Relaxed structures from a DFT study of the reaction SiH2Cl2(g) → SiHCl2* + H* (dissociative adsorption; SiHCl2 goes to the C atom and H to the Si atom) at an atom of a step's edge and a top atom bonded to it (bare C and bare Si) on otherwise H-covered 4H-SiC(0001) with bilayer steps

They can include metastable forms and reference structures, such as a clean host or a free molecule. Learned potentials proposed many of the starting structures, and made any amorphous part.

A slab (C80Cl2H64Si81), relaxed in r2SCAN+rVV10 with the first 96 atoms held:
227
Lattice="12.2996 0 0 0 21.3035 0 0 0 22.5" pbc="T T F"
H 0 1.775 6
H 3.075 1.775 6
H 6.15 1.775 6
H 9.225 1.775 6
H 1.537 4.438 6
H 4.612 4.438 6
H 7.687 4.438 6
H 10.762 4.438 6
H 0 7.101 6
H 3.075 7.101 6
H 6.15 7.101 6
H 9.225 7.101 6
H 1.537 9.764 6
H 4.612 9.764 6
H 7.687 9.764 6
H 10.762 9.764 6
H 0 12.427 6
H 3.075 12.427 6
H 6.15 12.427 6
H 9.225 12.427 6
H 1.537 15.09 6
H 4.612 15.09 6
H 7.687 15.09 6
H 10.762 15.09 6
H 0 17.753 6
H 3.075 17.753 6
H 6.15 17.753 6
H 9.225 17.753 6
H 1.537 20.416 6
H 4.612 20.416 6
H 7.687 20.416 6
H 10.762 20.416 6
C 0 1.775 7.08
C 3.075 1.775 7.08
C 6.15 1.775 7.08
C 9.225 1.775 7.08
C 1.537 4.438 7.08
C 4.612 4.438 7.08
C 7.687 4.438 7.08
C 10.762 4.438 7.08
C 0 7.101 7.08
C 3.075 7.101 7.08
C 6.15 7.101 7.08
C 9.225 7.101 7.08
C 1.537 9.764 7.08
C 4.612 9.764 7.08
C 7.687 9.764 7.08
C 10.762 9.764 7.08
C 0 12.427 7.08
C 3.075 12.427 7.08
C 6.15 12.427 7.08
C 9.225 12.427 7.08
C 1.537 15.09 7.08
C 4.612 15.09 7.08
C 7.687 15.09 7.08
C 10.762 15.09 7.08
C 0 17.753 7.08
C 3.075 17.753 7.08
C 6.15 17.753 7.08
C 9.225 17.753 7.08
C 1.537 20.416 7.08
C 4.612 20.416 7.08
C 7.687 20.416 7.08
C 10.762 20.416 7.08
Si 0 0 7.707
Si 3.075 0 7.707
Si 6.15 0 7.707
Si 9.225 0 7.707
Si 1.537 2.663 7.707
Si 4.612 2.663 7.707
Si 7.687 2.663 7.707
Si 10.762 2.663 7.707
Si 0 5.326 7.707
Si 3.075 5.326 7.707
Si 6.15 5.326 7.707
Si 9.225 5.326 7.707
Si 1.537 7.989 7.707
Si 4.612 7.989 7.707
Si 7.687 7.989 7.707
Si 10.762 7.989 7.707
Si 0 10.652 7.707
Si 3.075 10.652 7.707
Si 6.15 10.652 7.707
Si 9.225 10.652 7.707
Si 1.537 13.315 7.707
Si 4.612 13.315 7.707
Si 7.687 13.315 7.707
Si 10.762 13.315 7.707
Si 0 15.978 7.707
Si 3.075 15.978 7.707
Si 6.15 15.978 7.707
Si 9.225 15.978 7.707
Si 1.537 18.641 7.707
Si 4.612 18.641 7.707
Si 7.687 18.641 7.707
Si 10.762 18.641 7.707
C 0 0.006 9.546
C 3.075 0.007 9.546
C 6.15 0.007 9.547
C 9.225 0.007 9.546
C 1.537 2.649 9.578
C 10.762 2.65 9.579
C 4.613 2.65 9.579
C 7.687 2.651 9.58
C 0 5.297 9.601
C 3.074 5.297 9.6
C 6.15 5.297 9.608
C 9.225 5.297 9.602
C 1.537 7.969 9.601
C 4.61 7.974 9.592
C 7.687 7.967 9.603
C 10.762 7.969 9.603
C 0 10.645 9.608
C 3.073 10.648 9.607
C 6.153 10.646 9.607
C 9.229 10.646 9.609
C 1.537 13.322 9.593
C 4.613 13.319 9.598
C 7.688 13.322 9.592
C 10.762 13.321 9.596
C 0 15.995 9.6
C 3.075 15.995 9.6
C 6.15 15.995 9.6
C 9.225 15.996 9.6
C 1.538 18.677 9.65
C 4.613 18.677 9.65
C 7.687 18.677 9.65
C 10.762 18.677 9.65
Si 0 1.756 10.172
Si 3.075 1.757 10.171
Si 6.15 1.757 10.172
Si 9.225 1.757 10.172
Si 1.538 4.401 10.23
Si 4.608 4.401 10.23
Si 7.689 4.401 10.233
Si 10.764 4.401 10.23
Si 0.003 7.068 10.233
Si 3.078 7.07 10.232
Si 6.139 7.071 10.219
Si 9.227 7.066 10.232
Si 1.542 9.748 10.243
Si 10.767 9.746 10.243
Si 7.689 9.75 10.219
Si 0.002 12.429 10.205
Si 3.075 12.426 10.218
Si 6.15 12.428 10.215
Si 9.223 12.433 10.205
Si 1.538 15.099 10.213
Si 4.613 15.097 10.214
Si 7.687 15.099 10.212
Si 10.762 15.101 10.213
Si 0 17.771 10.244
Si 3.075 17.77 10.244
Si 6.15 17.771 10.244
Si 9.225 17.772 10.244
Si 4.609 9.766 10.29
Si 1.538 20.496 10.256
Si 4.613 20.497 10.257
Si 7.687 20.497 10.257
Si 10.762 20.496 10.256
H -0.001 12.463 11.697
H 3.059 12.477 11.706
H 6.17 12.477 11.701
H 9.22 12.461 11.698
H 1.536 15.094 11.703
H 4.613 15.097 11.705
H 7.688 15.091 11.703
H 10.762 15.094 11.704
H 0 17.737 11.736
H 3.075 17.737 11.736
H 6.15 17.737 11.736
H 9.225 17.737 11.736
C -0.001 1.587 12.048
C 3.075 1.589 12.048
C 6.15 1.59 12.049
C 9.225 1.588 12.048
C 1.535 4.292 12.118
C 4.613 4.296 12.118
C 7.689 4.295 12.122
C 10.763 4.295 12.118
C 0 6.994 12.121
C 3.067 6.99 12.119
C 9.228 6.993 12.122
C 1.542 9.638 12.115
C 7.69 9.634 12.114
C 10.763 9.636 12.12
C 4.605 9.661 12.119
C 6.158 6.993 12.152
Si 1.538 0.52 12.346
Si 4.612 0.521 12.346
Si 7.687 0.52 12.346
Si 10.762 0.518 12.346
Si 6.088 8.815 12.502
H 1.55 10.655 12.531
H 7.655 10.657 12.511
H 10.763 10.652 12.541
Si 0.001 3.362 12.719
Si 3.073 3.365 12.718
Si 6.149 3.365 12.72
Si 9.228 3.362 12.72
Si 1.539 6.088 12.732
Si 4.594 6.088 12.734
Si 7.701 6.083 12.741
Si 10.769 6.086 12.734
Si 0.011 8.773 12.747
Si 3.114 8.8 12.72
Si 9.23 8.767 12.746
H 1.538 21.203 13.698
H 4.613 21.205 13.699
H 7.687 21.204 13.699
H 10.761 21.201 13.698
H 12.298 3.349 14.21
H 3.076 3.352 14.209
H 6.149 3.354 14.211
H 9.228 3.35 14.211
H 1.534 6.09 14.225
H 4.602 6.083 14.227
H 7.704 6.088 14.234
H 10.762 6.095 14.226
H 0.002 8.776 14.239
H 3.067 8.756 14.218
H 9.223 8.778 14.237
H 4.098 10.976 14.643
Cl 6.747 12.166 14.72
Cl 6.117 8.874 15.016
Si 5.369 10.821 15.351
H 5.285 10.856 16.82

A slab (C80Cl2H64Si81), relaxed in r2SCAN+rVV10 with the first 96 atoms held:
227
Lattice="12.2996 0 0 0 21.3035 0 0 0 22.5" pbc="T T F"
H 0 1.775 6
H 3.075 1.775 6
H 6.15 1.775 6
H 9.225 1.775 6
H 1.537 4.438 6
H 4.612 4.438 6
H 7.687 4.438 6
H 10.762 4.438 6
H 0 7.101 6
H 3.075 7.101 6
H 6.15 7.101 6
H 9.225 7.101 6
H 1.537 9.764 6
H 4.612 9.764 6
H 7.687 9.764 6
H 10.762 9.764 6
H 0 12.427 6
H 3.075 12.427 6
H 6.15 12.427 6
H 9.225 12.427 6
H 1.537 15.09 6
H 4.612 15.09 6
H 7.687 15.09 6
H 10.762 15.09 6
H 0 17.753 6
H 3.075 17.753 6
H 6.15 17.753 6
H 9.225 17.753 6
H 1.537 20.416 6
H 4.612 20.416 6
H 7.687 20.416 6
H 10.762 20.416 6
C 0 1.775 7.08
C 3.075 1.775 7.08
C 6.15 1.775 7.08
C 9.225 1.775 7.08
C 1.537 4.438 7.08
C 4.612 4.438 7.08
C 7.687 4.438 7.08
C 10.762 4.438 7.08
C 0 7.101 7.08
C 3.075 7.101 7.08
C 6.15 7.101 7.08
C 9.225 7.101 7.08
C 1.537 9.764 7.08
C 4.612 9.764 7.08
C 7.687 9.764 7.08
C 10.762 9.764 7.08
C 0 12.427 7.08
C 3.075 12.427 7.08
C 6.15 12.427 7.08
C 9.225 12.427 7.08
C 1.537 15.09 7.08
C 4.612 15.09 7.08
C 7.687 15.09 7.08
C 10.762 15.09 7.08
C 0 17.753 7.08
C 3.075 17.753 7.08
C 6.15 17.753 7.08
C 9.225 17.753 7.08
C 1.537 20.416 7.08
C 4.612 20.416 7.08
C 7.687 20.416 7.08
C 10.762 20.416 7.08
Si 0 0 7.707
Si 3.075 0 7.707
Si 6.15 0 7.707
Si 9.225 0 7.707
Si 1.537 2.663 7.707
Si 4.612 2.663 7.707
Si 7.687 2.663 7.707
Si 10.762 2.663 7.707
Si 0 5.326 7.707
Si 3.075 5.326 7.707
Si 6.15 5.326 7.707
Si 9.225 5.326 7.707
Si 1.537 7.989 7.707
Si 4.612 7.989 7.707
Si 7.687 7.989 7.707
Si 10.762 7.989 7.707
Si 0 10.652 7.707
Si 3.075 10.652 7.707
Si 6.15 10.652 7.707
Si 9.225 10.652 7.707
Si 1.537 13.315 7.707
Si 4.612 13.315 7.707
Si 7.687 13.315 7.707
Si 10.762 13.315 7.707
Si 0 15.978 7.707
Si 3.075 15.978 7.707
Si 6.15 15.978 7.707
Si 9.225 15.978 7.707
Si 1.537 18.641 7.707
Si 4.612 18.641 7.707
Si 7.687 18.641 7.707
Si 10.762 18.641 7.707
C 0 0.006 9.546
C 3.075 0.007 9.546
C 6.15 0.007 9.547
C 9.225 0.007 9.546
C 1.537 2.649 9.578
C 10.762 2.65 9.579
C 4.613 2.65 9.579
C 7.687 2.651 9.58
C 0 5.297 9.601
C 3.075 5.296 9.598
C 6.15 5.298 9.608
C 9.225 5.297 9.602
C 1.537 7.969 9.601
C 4.61 7.975 9.592
C 7.687 7.967 9.603
C 10.762 7.969 9.603
C 0 10.645 9.608
C 3.072 10.648 9.607
C 6.152 10.646 9.608
C 9.229 10.646 9.609
C 1.537 13.322 9.593
C 4.613 13.319 9.598
C 7.688 13.322 9.593
C 10.762 13.321 9.596
C 0 15.995 9.6
C 3.075 15.994 9.6
C 6.15 15.995 9.6
C 9.225 15.996 9.6
C 1.538 18.677 9.65
C 4.613 18.677 9.65
C 7.687 18.677 9.65
C 10.762 18.677 9.649
Si 0 1.756 10.172
Si 3.075 1.757 10.171
Si 6.15 1.757 10.172
Si 9.225 1.757 10.172
Si 1.538 4.401 10.23
Si 4.608 4.401 10.231
Si 7.689 4.402 10.233
Si 10.764 4.401 10.23
Si 0.004 7.068 10.233
Si 3.078 7.069 10.231
Si 6.138 7.072 10.22
Si 9.227 7.066 10.232
Si 1.542 9.747 10.245
Si 7.689 9.749 10.217
Si 10.767 9.745 10.243
Si 0.003 12.429 10.205
Si 3.074 12.426 10.219
Si 6.15 12.428 10.211
Si 9.224 12.433 10.204
Si 1.538 15.098 10.213
Si 4.612 15.098 10.214
Si 7.687 15.1 10.211
Si 10.763 15.101 10.213
Si 0 17.772 10.244
Si 3.075 17.771 10.244
Si 6.15 17.771 10.244
Si 9.225 17.772 10.244
Si 4.606 9.765 10.291
Si 1.538 20.496 10.257
Si 4.613 20.497 10.257
Si 7.687 20.497 10.257
Si 10.762 20.496 10.257
H -0.001 12.463 11.698
H 3.061 12.476 11.707
H 6.174 12.479 11.7
H 9.22 12.461 11.698
H 1.537 15.094 11.704
H 4.613 15.097 11.705
H 7.688 15.091 11.703
H 10.762 15.094 11.704
H 0 17.737 11.736
H 3.075 17.736 11.736
H 6.15 17.736 11.736
H 9.225 17.737 11.736
C -0.001 1.587 12.048
C 3.075 1.589 12.048
C 6.15 1.59 12.049
C 9.225 1.588 12.048
C 1.535 4.292 12.117
C 4.613 4.297 12.119
C 7.689 4.295 12.122
C 10.763 4.294 12.118
C 0.001 6.994 12.121
C 3.067 6.988 12.112
C 9.228 6.992 12.123
C 1.543 9.637 12.116
C 7.689 9.635 12.114
C 10.763 9.636 12.12
C 4.603 9.664 12.12
C 6.158 6.994 12.155
Si 1.538 0.52 12.346
Si 4.613 0.521 12.346
Si 7.687 0.52 12.347
Si 10.762 0.518 12.346
Si 6.085 8.815 12.505
H 1.555 10.653 12.535
H 7.668 10.662 12.499
H 10.764 10.652 12.541
Si 0.001 3.362 12.719
Si 3.073 3.365 12.719
Si 6.149 3.365 12.721
Si 9.228 3.362 12.72
Si 1.541 6.088 12.73
Si 4.592 6.089 12.734
Si 7.701 6.083 12.743
Si 10.77 6.086 12.734
Si 0.012 8.773 12.748
Si 3.113 8.795 12.724
Si 9.231 8.765 12.745
H 1.538 21.203 13.698
H 4.613 21.204 13.698
H 7.688 21.204 13.699
H 10.761 21.201 13.698
H 6.188 11.681 13.851
H 9.228 3.35 14.211
H 12.298 3.349 14.21
H 3.075 3.351 14.209
H 6.149 3.354 14.211
H 1.538 6.091 14.222
H 4.598 6.087 14.227
H 7.706 6.09 14.236
H 10.762 6.095 14.226
H 3.066 8.719 14.213
H 0 8.776 14.24
H 9.219 8.781 14.237
Cl 6.072 9.003 14.995
Si 5.625 11.077 15.062
Cl 3.649 11.434 15.263
H 6.297 11.467 16.312

A slab (C80Cl2H64Si81), relaxed in r2SCAN+rVV10 with the first 96 atoms held:
227
Lattice="12.2996 0 0 0 21.3035 0 0 0 22.5" pbc="T T F"
H 0 1.775 6
H 3.075 1.775 6
H 6.15 1.775 6
H 9.225 1.775 6
H 1.537 4.438 6
H 4.612 4.438 6
H 7.687 4.438 6
H 10.762 4.438 6
H 0 7.101 6
H 3.075 7.101 6
H 6.15 7.101 6
H 9.225 7.101 6
H 1.537 9.764 6
H 4.612 9.764 6
H 7.687 9.764 6
H 10.762 9.764 6
H 0 12.427 6
H 3.075 12.427 6
H 6.15 12.427 6
H 9.225 12.427 6
H 1.537 15.09 6
H 4.612 15.09 6
H 7.687 15.09 6
H 10.762 15.09 6
H 0 17.753 6
H 3.075 17.753 6
H 6.15 17.753 6
H 9.225 17.753 6
H 1.537 20.416 6
H 4.612 20.416 6
H 7.687 20.416 6
H 10.762 20.416 6
C 0 1.775 7.08
C 3.075 1.775 7.08
C 6.15 1.775 7.08
C 9.225 1.775 7.08
C 1.537 4.438 7.08
C 4.612 4.438 7.08
C 7.687 4.438 7.08
C 10.762 4.438 7.08
C 0 7.101 7.08
C 3.075 7.101 7.08
C 6.15 7.101 7.08
C 9.225 7.101 7.08
C 1.537 9.764 7.08
C 4.612 9.764 7.08
C 7.687 9.764 7.08
C 10.762 9.764 7.08
C 0 12.427 7.08
C 3.075 12.427 7.08
C 6.15 12.427 7.08
C 9.225 12.427 7.08
C 1.537 15.09 7.08
C 4.612 15.09 7.08
C 7.687 15.09 7.08
C 10.762 15.09 7.08
C 0 17.753 7.08
C 3.075 17.753 7.08
C 6.15 17.753 7.08
C 9.225 17.753 7.08
C 1.537 20.416 7.08
C 4.612 20.416 7.08
C 7.687 20.416 7.08
C 10.762 20.416 7.08
Si 0 0 7.707
Si 3.075 0 7.707
Si 6.15 0 7.707
Si 9.225 0 7.707
Si 1.537 2.663 7.707
Si 4.612 2.663 7.707
Si 7.687 2.663 7.707
Si 10.762 2.663 7.707
Si 0 5.326 7.707
Si 3.075 5.326 7.707
Si 6.15 5.326 7.707
Si 9.225 5.326 7.707
Si 1.537 7.989 7.707
Si 4.612 7.989 7.707
Si 7.687 7.989 7.707
Si 10.762 7.989 7.707
Si 0 10.652 7.707
Si 3.075 10.652 7.707
Si 6.15 10.652 7.707
Si 9.225 10.652 7.707
Si 1.537 13.315 7.707
Si 4.612 13.315 7.707
Si 7.687 13.315 7.707
Si 10.762 13.315 7.707
Si 0 15.978 7.707
Si 3.075 15.978 7.707
Si 6.15 15.978 7.707
Si 9.225 15.978 7.707
Si 1.537 18.641 7.707
Si 4.612 18.641 7.707
Si 7.687 18.641 7.707
Si 10.762 18.641 7.707
C 0 0.006 9.546
C 3.075 0.007 9.546
C 6.15 0.007 9.547
C 9.225 0.007 9.546
C 1.537 2.649 9.578
C 10.762 2.65 9.579
C 4.613 2.65 9.58
C 7.687 2.651 9.58
C 0 5.297 9.601
C 3.074 5.296 9.6
C 6.15 5.295 9.606
C 9.225 5.297 9.602
C 1.537 7.969 9.602
C 4.609 7.975 9.591
C 7.687 7.967 9.602
C 10.762 7.969 9.604
C 0 10.644 9.61
C 3.073 10.648 9.608
C 6.153 10.647 9.607
C 9.23 10.646 9.609
C 1.537 13.322 9.593
C 4.613 13.319 9.598
C 7.688 13.322 9.593
C 10.763 13.321 9.595
C 0 15.996 9.6
C 3.075 15.995 9.6
C 6.15 15.995 9.6
C 9.225 15.996 9.6
C 1.538 18.677 9.649
C 4.613 18.677 9.65
C 7.687 18.677 9.649
C 10.762 18.677 9.649
Si 0 1.756 10.172
Si 3.074 1.757 10.172
Si 6.149 1.757 10.173
Si 9.225 1.756 10.172
Si 1.538 4.401 10.23
Si 4.607 4.401 10.231
Si 7.69 4.4 10.233
Si 10.764 4.401 10.23
Si 0.003 7.068 10.234
Si 3.077 7.07 10.233
Si 6.138 7.069 10.21
Si 9.227 7.066 10.232
Si 1.542 9.747 10.246
Si 10.767 9.745 10.245
Si 7.69 9.752 10.214
Si 0.003 12.43 10.206
Si 3.075 12.427 10.22
Si 6.151 12.429 10.218
Si 9.224 12.434 10.205
Si 1.538 15.099 10.213
Si 4.612 15.098 10.215
Si 7.687 15.1 10.212
Si 10.763 15.101 10.213
Si 0 17.771 10.244
Si 3.075 17.77 10.244
Si 6.15 17.771 10.244
Si 9.225 17.772 10.244
Si 4.609 9.768 10.288
Si 1.538 20.496 10.256
Si 4.613 20.496 10.257
Si 7.687 20.497 10.256
Si 10.762 20.496 10.256
H -0.001 12.464 11.698
H 3.058 12.477 11.706
H 6.173 12.474 11.706
H 9.223 12.46 11.698
H 1.536 15.094 11.703
H 4.613 15.099 11.705
H 7.689 15.093 11.703
H 10.762 15.094 11.704
H 0 17.737 11.736
H 3.075 17.737 11.736
H 6.15 17.737 11.736
H 9.225 17.737 11.736
C -0.001 1.586 12.048
C 3.075 1.588 12.048
C 6.15 1.589 12.049
C 9.225 1.587 12.048
C 1.535 4.291 12.118
C 4.612 4.297 12.121
C 7.689 4.294 12.122
C 10.762 4.294 12.118
C 0 6.993 12.122
C 3.065 6.989 12.119
C 6.158 6.986 12.141
C 9.226 6.993 12.122
C 1.543 9.636 12.12
C 7.69 9.637 12.112
C 10.761 9.636 12.125
C 4.604 9.654 12.118
Si 1.537 0.519 12.346
Si 4.612 0.52 12.346
Si 7.687 0.519 12.347
Si 10.762 0.517 12.346
Si 6.088 8.809 12.467
H 1.551 10.653 12.537
H 7.646 10.658 12.509
H 10.763 10.651 12.545
Si 0 3.361 12.719
Si 3.072 3.364 12.719
Si 6.149 3.364 12.721
Si 9.228 3.361 12.72
Si 1.538 6.087 12.732
Si 4.594 6.09 12.73
Si 7.701 6.081 12.739
Si 10.768 6.086 12.734
Si 3.115 8.798 12.727
Si 9.227 8.766 12.745
Si 0.011 8.772 12.751
H 1.538 21.202 13.698
H 4.613 21.204 13.699
H 7.687 21.203 13.699
H 10.761 21.201 13.698
H 9.227 3.35 14.211
H 12.297 3.349 14.21
H 3.073 3.351 14.21
H 6.15 3.353 14.212
H 1.534 6.089 14.225
H 4.616 6.105 14.226
H 7.696 6.096 14.232
H 10.759 6.097 14.226
H 3.087 8.75 14.223
H 9.197 8.775 14.239
H 12.297 8.77 14.242
H 6.189 8.623 14.369
Cl 6.962 11.197 15.349
Si 6.139 9.381 15.685
H 4.745 9.506 16.122
Cl 7.226 8.281 16.987
